Relaxed crystal structures

Mg3HgTe4 (P-43m), relaxed in HSEsol:
{"group": "P-43m", "cell": {"a": 6.433}, "sites": [["Mg", "3c", 0, 0.5, 0.5], ["Hg", "1a", 0, 0, 0], ["Te", "4e", 0.2524, 0.2524, 0.2524]]}

Mg11Hg4SiTe16 (I-42m), relaxed in HSEsol:
{"group": "I-42m", "cell": {"a": 12.915, "c": 12.829}, "sites": [["Si", "2a", 0, 0, 0], ["Mg", "2b", 0, 0, 0.5], ["Mg", "4c", 0, 0.5, 0], ["Mg", "16j", 0.2506, 0.0003, 0.2493], ["Hg", "8i", 0.2533, 0.2533, -0.0006], ["Te", "8i", 0.1268, 0.1268, 0.1257], ["Te", "8i", 0.1222, 0.1222, 0.6282], ["Te", "16j", 0.6235, 0.124, 0.1259]]}

Mg11Hg4SnTe16 (I-42m), relaxed in HSEsol:
{"group": "I-42m", "cell": {"a": 12.969, "c": 12.91}, "sites": [["Sn", "2a", 0, 0, 0], ["Mg", "2b", 0, 0, 0.5], ["Mg", "4c", 0, 0.5, 0], ["Mg", "16j", 0.2532, 0.0003, 0.2528], ["Hg", "8i", 0.2549, 0.2549, -0.0007], ["Te", "8i", 0.1351, 0.1351, 0.1359], ["Te", "8i", 0.1214, 0.1214, 0.628], ["Te", "16j", 0.6247, 0.1224, 0.1245]]}

Mg11Hg4PdTe16 (I-42m), relaxed in HSEsol:
{"group": "I-42m", "cell": {"a": 13.078, "c": 12.237}, "sites": [["Pd", "2a", 0, 0, 0], ["Mg", "2b", 0, 0, 0.5], ["Mg", "4c", 0, 0.5, 0], ["Mg", "16j", 0.2464, -0.0007, 0.2321], ["Hg", "8i", 0.2626, 0.2626, -0.0014], ["Te", "8i", 0.1261, 0.1261, 0.098], ["Te", "8i", 0.1186, 0.1186, 0.6377], ["Te", "16j", 0.6172, 0.1312, 0.1299]]}

Mg8Hg3SnTe12 (Cm), relaxed in HSEsol:
{"group": "Cm", "cell": {"a": 15.548, "b": 9.195, "c": 11.342, "beta": 91.35}, "sites": [["Sn", "2a", 0.0322, 0, 0.0186], ["Mg", "2a", 0.669, 0, 0.3276], ["Mg", "2a", 0.3333, 0, 0.6769], ["Mg", "4b", 0.9086, 0.2622, 0.3429], ["Mg", "4b", 0.5888, 0.2434, 0.6562], ["Mg", "4b", 0.2591, 0.2596, 0.0006], ["Hg", "2a", 0.1546, 0, 0.3358], ["Hg", "2a", 0.8426, 0, 0.6679], ["Hg", "2a", 0.5005, 0, 0.002], ["Te", "2a", -0.0206, 0, 0.282], ["Te", "2a", 0.6729, 0, 0.5722], ["Te", "2a", 0.3296, 0, 0.921], ["Te", "2a", 0.8535, 0, 0.92], ["Te", "2a", 0.4975, 0, 0.2509], ["Te", "2a", 0.1668, 0, 0.5853], ["Te", "4b", 0.095, 0.2722, 0.8998], ["Te", "4b", 0.7433, 0.2548, 0.2452], ["Te", "4b", 0.4169, 0.2404, 0.5881]]}

Bi2Mg23Hg8Te31 (Pm), relaxed in HSEsol:
{"group": "Pm", "cell": {"a": 9.168, "b": 18.363, "c": 12.816, "beta": 90.05}, "sites": [["Bi", "1a", 0, 0, 0.0015], ["Bi", "1b", 0.21, 0.5, 0.3617], ["Mg", "1a", -0.0005, 0, 0.5006], ["Mg", "2c", 0.4989, 0.2511, 0.0001], ["Mg", "2c", 0.5009, 0.2542, 0.5035], ["Mg", "1b", 0.0019, 0.5, 0.0019], ["Mg", "1b", -0.0129, 0.5, 0.5064], ["Mg", "2c", 0.2513, 0.1259, 0.2549], ["Mg", "2c", 0.7477, 0.1271, 0.2556], ["Mg", "2c", 0.2565, 0.3736, 0.2499], ["Mg", "2c", 0.7519, 0.3785, 0.2533], ["Mg", "2c", 0.2496, 0.1289, 0.745], ["Mg", "2c", 0.7508, 0.1276, 0.7435], ["Mg", "2c", 0.2549, 0.376, 0.7493], ["Mg", "2c", 0.7434, 0.3759, 0.7512], ["Hg", "2c", -0.0051, 0.2614, -0.01], ["Hg", "2c", 0.0012, 0.2558, 0.5003], ["Hg", "1b", 0.5002, 0.5, 0.0011], ["Hg", "1b", 0.4583, 0.5, 0.4798], ["Hg", "1a", 0.4993, 0, 0.0125], ["Hg", "1a", 0.4991, 0, 0.4986], ["Te", "2c", -0.001, 0.1356, 0.1313], ["Te", "2c", 0.5056, 0.3729, 0.1254], ["Te", "2c", 0.4996, 0.1274, 0.1288], ["Te", "2c", 0.0014, 0.3764, 0.1278], ["Te", "2c", 0.0006, 0.1246, 0.6235], ["Te", "2c", 0.5001, 0.377, 0.626], ["Te", "2c", 0.4997, 0.1262, 0.6233], ["Te", "2c", -0.0025, 0.3756, 0.6338], ["Te", "1a", 0.2656, 0, 0.8652], ["Te", "1a", 0.7345, 0, 0.866], ["Te", "2c", 0.252, 0.2499, 0.8735], ["Te", "2c", 0.7424, 0.2483, 0.8714], ["Te", "1b", 0.2486, 0.5, 0.8755], ["Te", "1b", 0.7535, 0.5, 0.8763], ["Te", "1a", 0.2459, 0, 0.3733], ["Te", "1a", 0.7523, 0, 0.3732], ["Te", "2c", 0.2538, 0.249, 0.3766], ["Te", "2c", 0.7481, 0.2518, 0.3759], ["Te", "1b", 0.741, 0.5, 0.3795]]}

Mg11Hg4SnTe16 (P-4m2), relaxed in HSEsol:
{"group": "P-4m2", "cell": {"a": 9.158, "c": 12.948}, "sites": [["Sn", "1a", 0, 0, 0], ["Mg", "1b", 0.5, 0.5, 0], ["Mg", "1c", 0.5, 0.5, 0.5], ["Mg", "1d", 0, 0, 0.5], ["Mg", "8l", 0.2542, 0.2521, 0.254], ["Hg", "2g", 0, 0.5, -0.0012], ["Hg", "2g", 0, 0.5, 0.4998], ["Te", "4j", 0.2653, 0, 0.8611], ["Te", "4j", 0.248, 0, 0.3745], ["Te", "4k", 0.252, 0.5, 0.8739], ["Te", "4k", 0.2541, 0.5, 0.377]]}

Mg11Hg4SnTe16 (C222), no spin, relaxed in HSEsol:
{"group": "C222", "cell": {"a": 12.967, "b": 12.913, "c": 12.973}, "sites": [["Sn", "2a", 0, 0, 0], ["Mg", "2b", 0, 0.5, 0], ["Mg", "2c", 0.5, 0, 0.5], ["Mg", "2d", 0, 0, 0.5], ["Mg", "4k", 0.25, 0.25, -0.0005], ["Mg", "4k", 0.25, 0.25, 0.5009], ["Mg", "8l", -0.0011, 0.2527, 0.2536], ["Hg", "8l", 0.2547, -0.0008, 0.2546], ["Te", "8l", 0.1332, 0.1348, 0.1363], ["Te", "8l", 0.1244, 0.1257, 0.6236], ["Te", "8l", 0.6237, 0.1262, 0.1241], ["Te", "8l", 0.6223, 0.1263, 0.6198]]}

Mg12Hg3SnTe16 (P-4m2), no spin, relaxed in HSEsol:
{"group": "P-4m2", "cell": {"a": 9.147, "c": 12.951}, "sites": [["Sn", "1a", 0, 0, 0], ["Hg", "1b", 0.5, 0.5, 0], ["Hg", "1c", 0.5, 0.5, 0.5], ["Hg", "1d", 0, 0, 0.5], ["Mg", "8l", 0.254, 0.2525, 0.2537], ["Mg", "2g", 0, 0.5, 0.0011], ["Mg", "2g", 0, 0.5, 0.4998], ["Te", "4j", 0.2676, 0, 0.8624], ["Te", "4j", 0.2526, 0, 0.3743], ["Te", "4k", 0.2472, 0.5, 0.8743], ["Te", "4k", 0.2491, 0.5, 0.3766]]}

Mg11Hg4GeTe16 (C222), relaxed in HSEsol:
{"group": "C222", "cell": {"a": 12.915, "b": 12.856, "c": 12.919}, "sites": [["Ge", "2a", 0, 0, 0], ["Mg", "2b", 0, 0.5, 0], ["Mg", "2c", 0.5, 0, 0.5], ["Mg", "2d", 0, 0, 0.5], ["Mg", "4k", 0.25, 0.25, -0.0004], ["Mg", "4k", 0.25, 0.25, 0.5006], ["Mg", "8l", -0.0002, 0.2501, 0.2508], ["Hg", "8l", 0.2532, -0.0006, 0.2525], ["Te", "8l", 0.1282, 0.1282, 0.1285], ["Te", "8l", 0.1241, 0.1258, 0.6238], ["Te", "8l", 0.6233, 0.1267, 0.1238], ["Te", "8l", 0.6227, 0.1269, 0.622]]}

Mg11Hg4GeTe16 (P1), relaxed in HSEsol:
{"group": "P1", "cell": {"a": 9.072, "b": 9.068, "c": 12.817, "alpha": 90.04, "beta": 89.81, "gamma": 90.05}, "sites": [["Ge", "1a", 0.8233, -0.0013, 0.9171], ["Mg", "1a", 0.4912, 0.4968, -0.0002], ["Mg", "1a", 0.4868, 0.499, 0.4955], ["Mg", "1a", -0.0036, -0.0037, 0.5], ["Mg", "1a", 0.4817, 0.0012, 0.0143], ["Mg", "1a", -0.0023, 0.5, 0.0075], ["Mg", "1a", 0.5037, -0.0022, 0.501], ["Mg", "1a", 0.0035, 0.5017, 0.4988], ["Mg", "1a", 0.2507, 0.2388, 0.2431], ["Mg", "1a", 0.7545, 0.749, 0.2507], ["Mg", "1a", 0.75, 0.7462, 0.75], ["Mg", "1a", 0.2516, 0.2416, 0.7549], ["Hg", "1a", 0.2552, 0.7744, 0.2397], ["Hg", "1a", 0.7558, 0.2592, 0.255], ["Hg", "1a", 0.2564, 0.7553, 0.7524], ["Hg", "1a", 0.7536, 0.2706, 0.7445], ["Te", "1a", 0.2141, 0.0079, 0.1087], ["Te", "1a", 0.7497, 0.0016, 0.1242], ["Te", "1a", -0.0023, 0.7525, 0.88], ["Te", "1a", -0.0027, 0.2432, 0.8817], ["Te", "1a", 0.2493, 0.0017, 0.6225], ["Te", "1a", 0.7507, 1.0014, 0.6288], ["Te", "1a", 1.0032, 0.7496, 0.3743], ["Te", "1a", 0.0077, 0.2484, 0.3781], ["Te", "1a", 0.7428, 0.5036, 0.1233], ["Te", "1a", 0.2477, 0.5001, 0.1285], ["Te", "1a", 0.5024, 0.2448, 0.8779], ["Te", "1a", 0.5044, 0.753, 0.8816], ["Te", "1a", 0.7435, 0.5107, 0.614], ["Te", "1a", 0.2457, 0.495, 0.6313], ["Te", "1a", 0.4956, 0.2454, 0.3745], ["Te", "1a", 0.501, 0.7513, 0.3734]]}

Mg11Hg4GeTe16 (Pmm2), relaxed in HSEsol:
{"group": "Pmm2", "cell": {"a": 9.127, "b": 9.125, "c": 12.87}, "sites": [["Ge", "1a", 0, 0, -0.0005], ["Hg", "1d", 0.5, 0.5, 0.0003], ["Hg", "1d", 0.5, 0.5, 0.4993], ["Hg", "1a", 0, 0, 0.5002], ["Hg", "1b", 0, 0.5, 0.5005], ["Mg", "1c", 0.5, 0, 0.4997], ["Mg", "1b", 0, 0.5, 0.0001], ["Mg", "1c", 0.5, 0, -0.0004], ["Mg", "4i", 0.2505, 0.25, 0.2509], ["Mg", "4i", 0.2523, 0.2515, 0.7489], ["Te", "2e", 0.2567, 0, 0.8706], ["Te", "2g", 0, 0.2562, 0.1288], ["Te", "2e", 0.2521, 0, 0.374], ["Te", "2g", 0, 0.2501, 0.6276], ["Te", "2f", 0.2478, 0.5, 0.874], ["Te", "2h", 0.5, 0.2475, 0.1262], ["Te", "2f", 0.2498, 0.5, 0.3735], ["Te", "2h", 0.5, 0.2482, 0.6246]]}
